Relaxed point defects in AgInTe2Sr4O12 (P-1)

Each is one defect in a periodic cell, named by the atoms that it adds and removes. Nearby atoms may have rearranged, and its site needn't be the most stable one. Unless it was free, the lattice is the bulk crystal's, which may come from another functional.

O in place of one Te atom (Ag4In4O49Sr16Te7, charge -4, atomic moments summing to 1.8 μB), loosely relaxed in r2SCAN:
80
Lattice="-5.7073 9.9914 0.015 -11.5101 -0.0049 -0.0107 5.7006 -3.1999 9.5822" pbc="T T T"
Ag -2.847 4.821 0.07
Sr -11.495 2.963 0.843
O -7.253 0.751 0.876
O -1.933 1.141 0.952
O -8.705 2.878 0.958
Sr -6.037 2.936 0.993
O -10.344 0.782 1.218
O -9.414 4.076 1.174
O -6.265 7.977 1.306
O -9.98 6.591 1.374
Sr -14.511 8.84 1.404
O -6.62 5.312 1.535
O -12.42 5.43 1.5
O -12.107 8.152 1.507
Sr -8.633 8.591 1.456
O -3.537 3.246 1.588
O -4.105 6.42 1.579
O -4.386 0.716 1.897
Te -2.888 1.706 2.525
Te -5.741 6.641 2.567
Te -11.452 6.712 2.563
O -1.273 2.67 3.089
Sr -2.784 4.93 3.238
O -6.709 2.689 3.304
Sr -8.468 4.428 3.34
Sr -6.276 0.257 3.387
O -2.261 0.087 3.466
O -8.598 -0.147 3.62
Sr 0.441 0.455 3.553
O -7.395 6.961 3.609
O -4.852 7.903 3.723
O -10.4 7.993 3.655
O -10.887 5.34 3.792
O -12.981 6.978 3.774
O -5.186 5.308 3.902
O -3.721 2.389 4.132
O -9.939 2.564 4.084
In -2.877 -1.583 4.75
In -5.579 3.355 4.814
In -2.937 8.231 4.816
In -0.05 3.473 4.853
O -1.763 4.582 5.53
O -7.509 4.314 5.679
O -6.201 1.461 5.785
O -0.514 1.491 5.852
Sr -5.92 6.65 5.916
Sr -11.345 6.74 5.932
O -6.977 -1.123 5.982
O -4.219 -0.421 5.979
O 1.448 -0.425 6.024
Sr -8.699 1.745 6.018
O -1.251 -1.126 6.088
O -8.835 6.698 6.204
O -3.456 6.657 6.197
Sr -2.925 1.694 6.368
O -4.347 4.013 6.501
O -10.272 4.312 6.466
Te -5.806 0.049 7.033
Te -0.075 0.066 7.117
Te -2.803 5.057 7.116
Te -8.573 4.993 7.161
O -1.401 6.164 7.758
O -2.014 3.519 7.916
O -6.969 5.694 7.922
O -5.393 -1.444 8.129
O -7.342 0.432 8.11
O -4.767 1.25 8.085
O 1.059 1.261 8.067
O -8.309 3.34 8.072
Sr 2.865 -1.661 8.216
O -1.577 0.454 8.214
O 0.394 -1.413 8.252
Sr -2.925 -1.786 8.507
O -9.61 5.7 8.598
O -3.844 5.49 8.672
Sr -5.825 3.47 8.786
Sr 0.365 3.504 8.785
Ag -2.75 2.338 9.545
Ag -0.184 6.641 9.526
Ag -5.608 6.623 9.571

O in place of one Te atom (Ag4In4O49Sr16Te7, charge -6), loosely relaxed in r2SCAN:
80
Lattice="-5.7073 9.9914 0.015 -11.5101 -0.0049 -0.0107 5.7006 -3.1999 9.5822" pbc="T T T"
O -7.261 0.394 0.038
Ag -2.959 4.737 0.024
Sr -6.128 3.007 0.939
O -9.017 3.597 0.945
O -1.966 1.247 1.018
Sr -11.326 3.092 1.172
O -10.381 0.837 1.256
O -7.468 1.071 1.335
O -6.284 8.036 1.392
Sr -14.488 8.971 1.357
O -6.568 5.368 1.535
O -12.464 5.503 1.541
O -9.959 6.494 1.542
O -4.086 6.506 1.6
O -12.045 8.206 1.577
Sr -8.674 8.557 1.57
O -3.662 3.309 1.657
O -4.417 0.719 1.899
Te -2.969 1.75 2.549
Te -5.729 6.678 2.594
Te -11.48 6.755 2.639
Sr -8.567 4.467 3.113
O -1.398 2.752 3.158
Sr -2.8 4.98 3.231
O -6.766 2.747 3.281
Sr -6.273 0.288 3.399
O -2.333 0.122 3.51
Sr 0.391 0.426 3.52
O -8.602 -0.126 3.648
O -7.394 6.993 3.629
O -10.952 5.349 3.838
O -13.003 7.004 3.846
O -4.843 7.911 3.781
O -10.403 8.019 3.758
O -10.07 2.612 3.915
O -5.163 5.343 3.931
O -3.835 2.349 4.163
In -2.867 -1.553 4.84
In -5.654 3.416 4.803
In -0.099 3.474 4.895
In -2.951 8.269 4.863
O -1.819 4.582 5.503
O -7.637 4.252 5.564
O -6.177 1.446 5.688
O -0.599 1.518 5.779
O 1.451 -0.294 5.942
Sr -8.726 1.859 5.877
Sr -5.935 6.679 5.907
O -6.954 -1.15 5.979
O -1.143 -1.09 6.005
Sr -11.273 6.762 5.987
O -4.235 -0.516 6.22
O -8.775 6.701 6.176
O -3.47 6.679 6.306
Sr -2.997 1.685 6.383
O -10.291 4.32 6.44
O -4.356 4.019 6.503
Te -5.929 0.128 7.058
Te -0.047 0.143 7.073
Te -8.553 4.997 7.13
Te -2.786 5.014 7.118
O -1.346 6.089 7.733
O -6.848 5.505 7.762
O -7.582 0.612 7.858
O 0.983 1.48 7.938
O -2.001 3.451 7.874
O -1.573 0.425 8.148
O -4.92 1.348 8.097
O -8.346 3.356 8.077
Sr 3.036 -1.637 8.25
O -5.737 -1.254 8.335
O 0.605 -1.19 8.27
O -9.618 5.739 8.523
Sr 0.349 3.637 8.804
O -3.705 5.298 8.765
Sr -3.278 -1.387 8.874
Sr -5.857 3.531 8.889
Ag -5.241 6.687 9.269
Ag -2.792 2.21 9.505
Ag -0.24 6.658 9.552

O in place of one Te atom (Ag4In4O49Sr16Te7, charge -8), loosely relaxed in r2SCAN:
80
Lattice="-5.7073 9.9914 0.015 -11.5101 -0.0049 -0.0107 5.7006 -3.1999 9.5822" pbc="T T T"
Ag -5.785 9.916 0.15
O -12.748 5.059 0.732
O -7.757 1.188 0.98
O -2.02 1.216 1.001
Sr -11.487 3.131 0.969
O -9.528 6.365 1.042
Sr -5.925 3.062 1.11
O -11.568 8.732 1.135
Sr -13.924 8.457 1.193
O -12.645 6.391 1.318
O -6.484 5.405 1.476
O -6.353 8.128 1.522
Sr -9.02 8.59 1.46
O -4.084 6.623 1.553
O -9.143 3.383 1.696
O -10.346 0.983 1.786
O -3.565 3.404 1.822
O -4.519 0.934 2.035
Te -8.737 1.744 2.52
Te -2.956 1.794 2.598
Te -5.669 6.681 2.593
Sr -2.323 5.234 3.022
O -1.3 2.602 3.124
Sr -9.052 5.378 3.109
O -8.363 0.055 3.331
O -7.067 2.511 3.268
Sr -5.925 -0.391 3.476
O -2.414 0.134 3.516
O -11.305 4.9 3.631
O -7.212 6.882 3.734
O -13.143 7.48 3.66
O -10.059 7.768 3.666
Sr 0.023 0.193 3.808
O -5.071 5.224 3.81
O -4.813 7.902 3.845
O -9.76 2.222 4.101
O -3.857 2.358 4.234
In 2.775 -1.594 4.824
In -5.683 3.358 4.776
In -8.561 8.351 4.823
In -0.066 3.346 4.857
O -1.864 4.627 5.431
Sr -11.553 6.58 5.391
O -7.495 4.376 5.615
O -0.64 1.625 5.75
O -6.155 1.461 5.752
Sr -5.815 6.5 5.881
O -6.75 -1.163 5.952
O 1.789 -0.271 5.972
O -1.367 -1.393 6.104
O -9.155 6.541 6.101
O -4.147 -0.439 6.176
O -3.382 6.75 6.242
Sr -8.61 1.893 6.285
Sr -2.975 1.755 6.397
O -10.189 4.087 6.462
O -4.439 4.147 6.498
Te -5.79 0.066 7.09
Te -8.616 5.024 7.143
Te -2.767 5.078 7.06
Te 0.026 0.115 7.268
O -1.189 6.024 7.653
O -2.1 3.495 7.841
O -7.157 6.022 7.853
O -7.425 0.422 7.966
O 0.907 1.649 8.038
O -4.797 1.29 8.138
O -8.105 3.503 8.127
Sr -2.951 -1.818 8.193
Sr 3.156 -1.821 8.201
O -5.431 -1.332 8.378
O -1.607 0.287 8.433
O -3.684 5.641 8.612
O -9.664 5.667 8.642
O 0.915 -1.02 8.663
Sr 0.111 3.785 8.829
Sr -5.558 3.645 9.051
Ag 0.149 -2.888 9.332
Ag 2.456 1.498 9.512
Ag -2.699 1.782 9.537

O in place of one Te atom (Ag4In4O49Sr16Te7, charge -3, atomic moments summing to 0.9 μB), loosely relaxed in r2SCAN:
80
Lattice="-5.7073 9.9914 0.015 -11.5101 -0.0049 -0.0107 5.7006 -3.1999 9.5822" pbc="T T T"
Ag -2.959 4.917 0.031
O -7.173 0.792 0.811
Sr -11.605 3.178 0.827
O -1.805 1.173 0.985
Sr -5.951 3.012 0.989
O -9.073 3.147 1.038
O -10.17 1.059 1.306
O -11.888 8.126 1.388
O -6.269 8.088 1.363
Sr -14.322 8.737 1.352
O -3.463 3.253 1.539
O -6.64 5.397 1.481
O -12.454 5.482 1.463
O -9.874 6.301 1.493
Sr -8.694 8.511 1.469
O -4.123 6.486 1.578
O -9.003 1.862 1.735
O -4.333 0.724 1.844
Te -2.852 1.711 2.513
Te -11.423 6.689 2.551
Te -5.76 6.691 2.57
O -1.272 2.696 3.122
O -6.758 2.72 3.248
Sr -8.573 4.437 3.246
Sr -2.794 4.95 3.228
Sr -6.253 0.312 3.369
O -8.587 -0.177 3.515
O -2.263 0.091 3.476
Sr 0.439 0.472 3.612
O -7.415 6.972 3.609
O -10.37 7.973 3.629
O -12.99 7.067 3.672
O -10.972 5.315 3.811
O -4.883 7.917 3.771
O -5.197 5.316 3.851
O -3.777 2.387 4.078
O -9.964 2.594 4.164
In -2.87 -1.567 4.769
In -5.642 3.394 4.77
In -2.956 8.283 4.819
In -0.089 3.467 4.913
O -1.813 4.581 5.517
O -7.583 4.374 5.634
O -6.174 1.5 5.81
O -0.613 1.489 5.837
Sr -5.918 6.644 5.89
Sr -11.39 6.761 5.929
O -6.994 -1.087 6.003
O -4.237 -0.416 6.013
O 1.422 -0.338 5.978
Sr -8.688 1.799 6.044
O -1.266 -1.136 6.157
O -3.458 6.696 6.201
O -8.896 6.757 6.233
Sr -2.994 1.745 6.341
O -4.416 4.075 6.462
O -10.328 4.386 6.522
Te -5.817 0.072 7.059
Te -0.082 0.116 7.111
Te -2.833 5.063 7.107
Te -8.609 5.051 7.16
O -1.411 6.126 7.756
O -2.142 3.506 7.938
O -6.994 5.748 7.904
O 1 1.394 8.014
O -7.349 0.485 8.136
O -4.771 1.266 8.149
O -8.287 3.4 8.058
Sr 2.931 -1.673 8.247
O -5.425 -1.409 8.188
O -1.581 0.471 8.248
O 0.481 -1.297 8.275
Sr -2.912 -1.697 8.457
Sr -5.812 3.533 8.717
O -3.869 5.489 8.672
O -9.589 5.756 8.658
Sr 0.226 3.6 8.796
Ag -5.547 6.71 9.469
Ag -2.817 2.034 9.573
Ag -0.123 6.668 9.561

O in place of one Te atom (Ag4In4O49Sr16Te7, charge -5, atomic moments summing to 0.9 μB), loosely relaxed in r2SCAN:
80
Lattice="-5.7073 9.9914 0.015 -11.5101 -0.0049 -0.0107 5.7006 -3.1999 9.5822" pbc="T T T"
Ag -2.96 4.792 0.028
O -7.265 0.365 0.051
O -1.924 1.206 1.021
Sr -6.086 3.029 0.959
O -9.022 3.546 0.96
Sr -11.369 3.142 1.115
O -10.341 0.877 1.227
O -7.482 1.093 1.312
O -6.269 8.102 1.377
Sr -14.448 8.924 1.361
O -6.61 5.427 1.489
O -12.477 5.504 1.524
O -9.947 6.441 1.516
O -12.005 8.195 1.548
O -3.604 3.295 1.617
O -4.105 6.515 1.589
Sr -8.697 8.544 1.574
O -4.402 0.73 1.889
Te -2.944 1.744 2.544
Te -11.472 6.737 2.619
Te -5.743 6.707 2.578
O -1.369 2.74 3.148
Sr -8.571 4.464 3.149
Sr -2.809 4.975 3.24
O -6.76 2.752 3.282
Sr -6.27 0.302 3.394
O -2.338 0.126 3.528
Sr 0.399 0.436 3.539
O -8.601 -0.136 3.637
O -7.404 7.013 3.603
O -10.393 8 3.731
O -10.962 5.331 3.82
O -13.003 7.013 3.818
O -4.854 7.922 3.779
O -5.194 5.35 3.894
O -10.048 2.6 3.95
O -3.824 2.387 4.135
In -2.875 -1.561 4.838
In -5.657 3.426 4.807
In -0.094 3.466 4.898
In -2.951 8.266 4.864
O -1.8 4.593 5.528
O -7.647 4.257 5.572
O -6.142 1.451 5.718
O -0.602 1.512 5.784
Sr -8.713 1.851 5.913
Sr -5.923 6.685 5.906
O -6.962 -1.144 5.999
O 1.441 -0.307 5.955
Sr -11.317 6.739 5.966
O -1.18 -1.093 6.055
O -4.238 -0.528 6.222
O -8.809 6.703 6.175
Sr -3.004 1.683 6.34
O -3.451 6.679 6.318
O -10.306 4.335 6.449
O -4.36 4.028 6.49
Te -5.911 0.111 7.072
Te -0.058 0.149 7.087
Te -8.574 5.01 7.132
Te -2.788 5.006 7.138
O -6.874 5.528 7.759
O -1.344 6.064 7.793
O -7.539 0.618 7.905
O 0.988 1.475 7.947
O -2.043 3.422 7.895
O -4.873 1.304 8.137
O -8.361 3.373 8.082
O -1.581 0.463 8.178
Sr 3.01 -1.615 8.26
O -5.722 -1.289 8.347
O 0.574 -1.185 8.29
O -9.632 5.753 8.544
Sr -3.234 -1.41 8.797
Sr 0.322 3.63 8.788
O -3.733 5.278 8.769
Sr -5.872 3.534 8.854
Ag -5.241 6.694 9.264
Ag -2.836 2.119 9.506
Ag -0.192 6.699 9.581

O in place of one In atom (Ag4In3O49Sr16Te8, charge -3), loosely relaxed in r2SCAN:
80
Lattice="-5.7073 9.9914 0.015 -11.5101 -0.0049 -0.0107 5.7006 -3.1999 9.5822" pbc="T T T"
Ag -8.529 5.122 0.022
Ag -2.852 4.917 0.073
Ag -5.799 9.937 0.075
O -1.98 1.277 0.94
Sr -11.618 3.113 0.882
Sr -5.849 3.071 0.915
O -7.617 1.098 1.029
O -6.388 7.958 1.148
O -11.85 8.125 1.161
O -12.406 5.463 1.359
O -4.187 6.392 1.414
Sr -8.727 8.627 1.419
O -9.134 3.369 1.467
O -9.809 6.341 1.519
O -6.732 5.301 1.592
Sr -14.385 8.568 1.607
O -10.274 0.948 1.698
O -3.528 3.436 1.742
O -4.494 0.852 1.844
Te -8.715 1.803 2.435
Te -11.426 6.728 2.405
Te -5.786 6.692 2.442
Te -2.965 1.794 2.505
O -7.088 2.666 3.207
O -1.334 2.683 3.2
Sr -8.616 4.954 3.352
Sr -2.795 5.243 3.417
O -12.913 7.298 3.4
O -4.807 7.94 3.444
O -2.384 0.152 3.456
O -8.429 0.288 3.514
O -10.338 7.984 3.541
O -7.373 7.119 3.577
Sr -5.992 0.101 3.733
Sr 0.168 0.209 3.817
O -11.092 5.323 3.76
O -5.251 5.319 3.842
O -9.799 2.522 3.958
O -4.007 2.272 4.083
In -2.929 -1.564 4.746
In -5.697 3.435 4.799
In -0.041 3.467 4.808
O -7.517 4.443 5.539
O -2.809 7.031 5.498
O -1.794 4.455 5.584
Sr -5.757 6.906 5.728
Sr -11.708 6.775 5.782
O -6.166 1.636 5.891
O -0.436 1.622 5.885
O -1.238 -0.975 5.958
O -6.838 -0.906 5.974
O -4.2 -0.362 5.986
O 1.399 -0.319 6.036
Sr -8.669 1.732 6.14
O -9.073 6.724 6.08
Sr -2.891 1.694 6.223
O -10.205 4.242 6.356
O -4.309 3.832 6.496
O -3.616 6.399 6.53
Te -5.751 0.119 7.109
Te -0.054 0.135 7.148
Te -8.57 5.091 7.066
Te -2.771 4.787 7.263
O -7.017 5.993 7.695
Sr 2.955 -1.653 7.798
O -1.368 5.943 7.829
O -1.997 3.243 7.966
O -8.19 3.459 7.964
O -5.37 -1.383 8.237
O 0.434 -1.37 8.241
O -1.61 0.376 8.198
O -7.3 0.531 8.161
O -4.664 1.25 8.17
O 0.984 1.315 8.212
Sr -2.909 -1.801 8.293
Sr -5.786 3.485 8.627
O -9.558 5.713 8.599
Sr 0.327 3.657 8.677
O -3.859 5.151 8.761
Ag -5.615 6.748 9.467

O in place of one In atom (Ag4In3O49Sr16Te8, charge -5), loosely relaxed in r2SCAN:
80
Lattice="-5.7073 9.9914 0.015 -11.5101 -0.0049 -0.0107 5.7006 -3.1999 9.5822" pbc="T T T"
Ag -17.201 9.979 0.009
O -7.616 1.02 0.923
O -1.94 0.966 0.908
Sr -5.88 3.132 0.889
Sr -11.45 3.319 1.038
O -12.516 5.626 1.22
O -9.924 6.543 1.172
O -6.167 8.003 1.218
O -3.54 3.199 1.367
O -12.019 8.29 1.359
Sr -14.492 8.506 1.394
Sr -8.561 8.562 1.373
O -8.988 3.284 1.524
O -6.747 5.395 1.537
O -4.13 6.297 1.491
O -4.451 0.652 1.787
O -10.177 0.904 1.845
Te -11.445 6.792 2.343
Te -8.528 1.659 2.449
Te -2.98 1.678 2.371
Te -5.701 6.669 2.499
O -1.497 2.689 2.923
O -6.8 2.473 3.058
Sr -2.698 4.859 3.186
O -10.979 5.249 3.269
O -8.123 -0.069 3.36
Sr -8.636 4.844 3.416
O -10.226 7.939 3.471
O -2.411 0.152 3.55
O -13.016 7.076 3.605
O -7.286 7.08 3.609
O -4.641 7.908 3.601
Sr -5.729 0.088 3.75
O -5.218 5.244 3.78
O -4.055 2.341 3.944
Sr 0.062 1.193 4.032
O -9.209 2.325 4.031
In -2.899 -1.602 4.803
In 2.842 -1.592 4.794
O -11.434 3.391 4.804
In -5.779 3.394 4.78
O -2.275 4.474 5.525
Sr -11.555 5.605 5.547
O -7.495 4.468 5.614
O -6.307 1.53 5.778
Sr -5.776 6.669 5.814
O 1.443 -0.248 5.942
O -6.881 -1.133 5.982
O -4.246 -0.3 5.993
Sr -2.97 1.961 6.145
O -9.118 6.638 6.075
O -1.277 -1.222 6.17
O -3.388 6.861 6.233
O -0.693 1.451 6.27
Sr -8.847 1.962 6.377
O -4.701 4.308 6.497
O -10.023 4.127 6.742
Te -5.844 0.123 7.082
Te -2.971 5.126 7.115
Te -0.095 -0.011 7.222
Te -8.519 5.118 7.231
O -1.32 5.872 7.73
O -7.034 6.13 7.79
O -4.805 1.401 8.044
O -2.533 3.494 8.036
O -7.431 0.496 8.056
Sr -2.989 -1.776 8.249
Sr 3.028 -1.747 8.221
O 0.58 -1.451 8.224
O -7.924 3.586 8.186
O 0.945 1.224 8.289
O -5.394 -1.201 8.381
O -1.572 0.186 8.441
Sr -0.088 3.508 8.574
Sr -5.601 3.68 8.697
O -9.519 5.824 8.724
O -3.875 5.752 8.658
Ag -0.039 -3.176 9.556
Ag -2.9 1.781 9.56
Ag 2.823 1.807 9.562

O in place of one In atom (Ag4In3O49Sr16Te8, charge -4, atomic moments summing to 0.8 μB), loosely relaxed in r2SCAN:
80
Lattice="-5.7073 9.9914 0.015 -11.5101 -0.0049 -0.0107 5.7006 -3.1999 9.5822" pbc="T T T"
Ag -17.205 9.979 0.012
O -7.618 1.032 0.94
O -1.976 0.952 0.889
Sr -5.902 3.14 0.872
Sr -11.472 3.27 0.974
O -9.928 6.525 1.224
O -6.153 8.005 1.242
O -12.494 5.583 1.294
O -3.559 3.194 1.371
O -12 8.26 1.419
Sr -14.471 8.509 1.39
Sr -8.558 8.541 1.352
O -9.012 3.291 1.491
O -4.108 6.304 1.515
O -6.723 5.401 1.559
O -4.473 0.649 1.778
O -10.192 0.907 1.81
Te -8.561 1.685 2.442
Te -2.998 1.668 2.354
Te -11.431 6.753 2.395
Te -5.68 6.673 2.519
O -1.493 2.628 2.89
O -6.852 2.507 3.08
Sr -2.681 4.821 3.218
O -8.165 -0.041 3.378
Sr -8.575 4.865 3.378
O -10.921 5.245 3.361
O -2.439 0.12 3.507
O -10.26 7.905 3.512
O -12.977 7.039 3.639
O -7.267 7.088 3.622
O -4.638 7.936 3.605
Sr -5.755 0.082 3.733
O -5.196 5.263 3.806
O -4.045 2.329 3.941
Sr 0.024 1.016 3.965
O -9.332 2.358 3.991
In -2.9 -1.6 4.797
In 2.841 -1.591 4.794
In -5.769 3.398 4.782
O 0.01 3.358 4.838
O -7.483 4.475 5.617
O -2.188 4.455 5.569
Sr -11.538 5.774 5.614
O -6.314 1.526 5.761
Sr -5.76 6.686 5.838
O 1.432 -0.228 5.914
O -6.88 -1.15 5.964
O -4.254 -0.3 5.973
O -1.263 -1.177 6.124
O -9.085 6.673 6.097
O -0.692 1.479 6.201
Sr -2.992 1.946 6.181
O -3.356 6.841 6.214
Sr -8.85 1.984 6.343
O -4.664 4.278 6.492
O -10.021 4.18 6.71
Te -5.852 0.119 7.059
Te -2.954 5.108 7.129
Te -0.095 0.027 7.19
Te -8.507 5.124 7.233
O -1.319 5.883 7.765
O -7.024 6.131 7.806
O -7.436 0.491 8.039
O -4.814 1.385 8.036
O -2.506 3.498 8.071
Sr 3.004 -1.741 8.211
O 0.555 -1.437 8.179
O 0.948 1.258 8.243
O -7.932 3.586 8.185
Sr -2.985 -1.753 8.25
O -5.403 -1.217 8.344
O -1.573 0.219 8.395
Sr -0.048 3.55 8.611
O -3.891 5.746 8.644
Sr -5.598 3.66 8.72
O -9.512 5.826 8.72
Ag -0.048 -3.179 9.564
Ag -2.894 1.79 9.565
Ag 2.832 1.8 9.571

Ag in place of one O atom (Ag5In4O47Sr16Te8, charge +1), loosely relaxed in r2SCAN:
80
Lattice="-5.7073 9.9914 0.015 -11.5101 -0.0049 -0.0107 5.7006 -3.1999 9.5822" pbc="T T T"
Ag -5.764 0.023 0.002
Ag -14.344 4.984 0.014
Ag -7.654 5.916 0.668
Sr -5.779 3.1 0.915
O -1.906 1.148 1.049
O -7.658 1.249 1.007
Sr -11.778 3.124 1.005
O -4.2 6.374 1.344
Sr -14.392 8.531 1.327
O -12.477 5.536 1.433
O -11.864 8.215 1.416
O -6.172 8.316 1.412
Sr -8.706 8.733 1.37
O -9.845 6.393 1.457
O -3.383 3.379 1.604
O -10.219 0.884 1.759
O -4.489 0.918 1.762
O -9.288 3.433 1.788
Te -5.778 6.7 2.424
Te -8.719 1.76 2.52
Te -2.962 1.778 2.522
Te -11.433 6.703 2.499
O -7.113 2.661 3.197
O -1.351 2.631 3.255
O -8.266 0.064 3.431
Sr -2.849 5.046 3.383
O -2.536 0.129 3.497
Sr -5.794 0.085 3.643
Sr -8.623 5.015 3.573
O -13 7.161 3.612
O -4.577 7.777 3.599
Sr -0.03 0.062 3.652
O -5.352 5.157 3.681
O -7.27 7.196 3.699
O -10.346 7.839 3.676
O -11.077 5.236 3.76
O -4.01 2.357 4.048
O -9.756 2.282 4.088
In -2.888 -1.572 4.809
In -5.744 3.35 4.807
In 0.012 3.36 4.797
In -14.351 8.381 4.795
O -7.42 4.407 5.636
O -1.714 4.394 5.622
O -6.325 1.456 5.711
O -0.442 1.496 5.809
Sr -5.683 6.619 5.844
O -4.26 -0.334 5.915
Sr -11.464 6.625 5.875
O -6.901 -1.157 6.024
O -1.126 -1.112 5.998
O 1.533 -0.392 5.989
O -8.956 6.645 6.058
O -3.193 6.665 6.104
Sr -2.878 1.838 6.231
Sr -8.713 1.802 6.309
O -10.104 4.18 6.328
O -4.376 4.182 6.4
Te -5.803 0.118 7.038
Te -0.029 0.089 7.102
Te -2.772 5.034 7.146
Te -8.504 5.052 7.112
O -4.799 1.531 7.841
O -1.25 5.943 7.85
O -6.996 5.96 7.827
O -7.324 0.435 8.138
O -1.592 0.418 8.146
O 0.988 1.333 8.122
O -2.285 3.437 8.106
O -8.11 3.489 8.096
Sr -2.747 -1.866 8.198
Sr 2.904 -1.756 8.233
O 0.446 -1.344 8.266
O -5.184 -1.182 8.293
O -9.597 5.728 8.535
Sr 0.275 3.759 8.563
O -3.843 5.684 8.589
Sr -5.638 3.701 8.706
Ag -3.508 0.851 9.382
Ag -5.779 -3.106 9.533

Ag in place of one O atom (Ag5In4O47Sr16Te8, charge +3), loosely relaxed in r2SCAN:
80
Lattice="-5.7073 9.9914 0.015 -11.5101 -0.0049 -0.0107 5.7006 -3.1999 9.5822" pbc="T T T"
Ag -5.815 0.084 0.014
Ag -14.338 5.024 0.018
Ag -5.762 9.94 0.103
Ag -7.716 6.19 0.696
Sr -5.713 3.101 0.88
Sr -11.742 3.155 0.926
O -1.914 1.122 1.043
O -7.672 1.324 0.968
O -6.414 8.003 1.222
O -4.416 6.196 1.262
Sr -14.279 8.529 1.264
O -12.483 5.567 1.438
O -11.756 8.226 1.391
Sr -8.948 8.811 1.352
O -9.831 6.346 1.492
O -3.321 3.409 1.575
O -10.211 0.842 1.727
O -4.511 0.992 1.78
O -9.37 3.443 1.835
Te -8.719 1.759 2.504
Te -2.937 1.807 2.512
Te -11.421 6.711 2.51
Te -5.684 6.777 2.559
O -1.308 2.624 3.229
O -7.126 2.706 3.208
O -8.212 0.086 3.394
Sr -2.762 5.001 3.426
O -4.498 7.942 3.431
O -2.56 0.137 3.488
O -13.019 7.213 3.552
Sr -5.766 0.12 3.712
Sr -0.029 0.207 3.704
Sr -8.675 4.986 3.655
O -5.34 5.231 3.655
O -7.201 7.137 3.688
O -10.323 7.857 3.678
O -11.12 5.274 3.798
O -3.965 2.44 4.035
O -9.778 2.234 4.079
In -8.603 -1.569 4.774
In -2.879 -1.566 4.806
In -11.497 3.368 4.779
In -5.736 3.357 4.809
O -7.366 4.418 5.685
O -1.678 4.413 5.653
O -6.207 1.493 5.807
O -0.457 1.543 5.846
O -1.094 -1.102 5.9
O 1.529 -0.363 5.92
Sr -11.445 6.674 5.943
O -6.897 -1.103 5.992
O -4.23 -0.39 6.001
O -8.915 6.629 6.042
Sr -5.674 6.625 6.034
O -3.184 6.669 6.046
Sr -8.657 1.777 6.294
Sr -2.934 1.824 6.266
O -10.051 4.15 6.269
O -4.372 4.18 6.365
Te -5.789 0.079 7.104
Te -0.021 0.077 7.058
Te -8.518 5.035 7.132
Te -2.782 5.051 7.136
O -7.058 5.946 7.922
O -1.278 5.96 7.875
O -1.622 0.382 8.055
O 0.991 1.266 8.136
O -4.757 1.358 8.064
O -2.344 3.442 8.09
O -8.133 3.464 8.117
Sr -2.867 -1.88 8.188
Sr 2.93 -1.751 8.221
O 0.432 -1.4 8.167
O -7.34 0.444 8.15
O -5.325 -1.352 8.276
Sr 0.234 3.673 8.425
O -9.679 5.686 8.51
O -3.91 5.712 8.524
Sr -5.619 3.627 8.692
Ag -3.14 0.838 9.506

Ag in place of one O atom (Ag5In4O47Sr16Te8, charge -1), loosely relaxed in r2SCAN:
80
Lattice="-5.7073 9.9914 0.015 -11.5101 -0.0049 -0.0107 5.7006 -3.1999 9.5822" pbc="T T T"
Ag -5.828 0.307 0.089
Ag -8.474 4.977 0.088
Ag -5.756 9.886 0.132
Sr -5.302 3.627 0.517
O -7.983 0.757 0.751
Sr -11.731 3.177 0.856
O -2.085 0.946 1.028
O -9.38 3.281 1.294
O -4.3 6.183 1.331
O -6.378 7.895 1.274
Sr -14.332 8.423 1.297
Sr -8.721 8.534 1.305
O -12.497 5.619 1.371
O -3.099 3.376 1.504
O -9.859 6.319 1.52
O -11.721 8.26 1.463
O -10.449 0.854 1.739
O -6.752 5.191 1.812
O -4.68 1.239 1.965
Te -8.842 1.674 2.274
Te -2.917 1.774 2.541
Te -11.43 6.689 2.512
Te -5.726 6.636 2.551
Ag -6.513 2.575 2.789
O -1.168 2.469 3.109
Sr -2.703 4.975 3.35
O -8.326 -0.071 3.404
O -2.675 0.027 3.449
Sr -8.687 4.884 3.388
O -4.572 7.999 3.353
O -12.998 7.169 3.585
Sr -5.844 -0.139 3.739
Sr -0.11 0.127 3.672
O -11.185 5.191 3.723
O -7.24 7.107 3.718
O -10.334 7.727 3.758
O -9.841 2.422 3.994
O -5.021 5.524 3.954
O -3.584 2.576 4.133
In -0.038 3.333 4.803
In -8.596 8.357 4.843
In -2.932 8.375 4.755
In -5.611 3.54 4.876
O -7.516 4.547 5.634
O -1.729 4.461 5.664
O 1.433 -0.252 5.787
O -6.148 1.446 5.795
O -0.648 1.513 5.776
O -6.947 -1.16 5.932
Sr -11.496 6.607 5.923
O -1.14 -1.112 5.952
O -4.239 -0.447 6.066
Sr -8.638 1.87 6.121
Sr -5.741 6.681 6.076
O -3.236 6.707 6.137
O -9.029 6.764 6.221
O -10.201 4.215 6.35
Sr -3.046 1.782 6.409
O -4.426 4.16 6.512
Te -0.043 0.125 6.992
Te -5.872 0.059 7.095
Te -8.578 5.088 7.152
Te -2.82 5.066 7.174
O 0.988 1.437 7.93
O -1.308 5.957 7.903
O -7.491 0.431 8.037
O -8.077 3.465 8.011
O -7.079 5.949 7.966
O 0.602 -1.282 8.115
O -1.54 0.399 8.138
O -2.384 3.488 8.143
Sr 3.017 -1.819 8.235
O -5.552 -1.422 8.247
O -4.857 1.251 8.197
Sr -3.04 -1.661 8.258
Sr 0.089 3.72 8.601
O -9.723 5.608 8.585
O -3.935 5.74 8.581
Sr -5.66 3.681 8.754
Ag -8.538 1.89 9.498
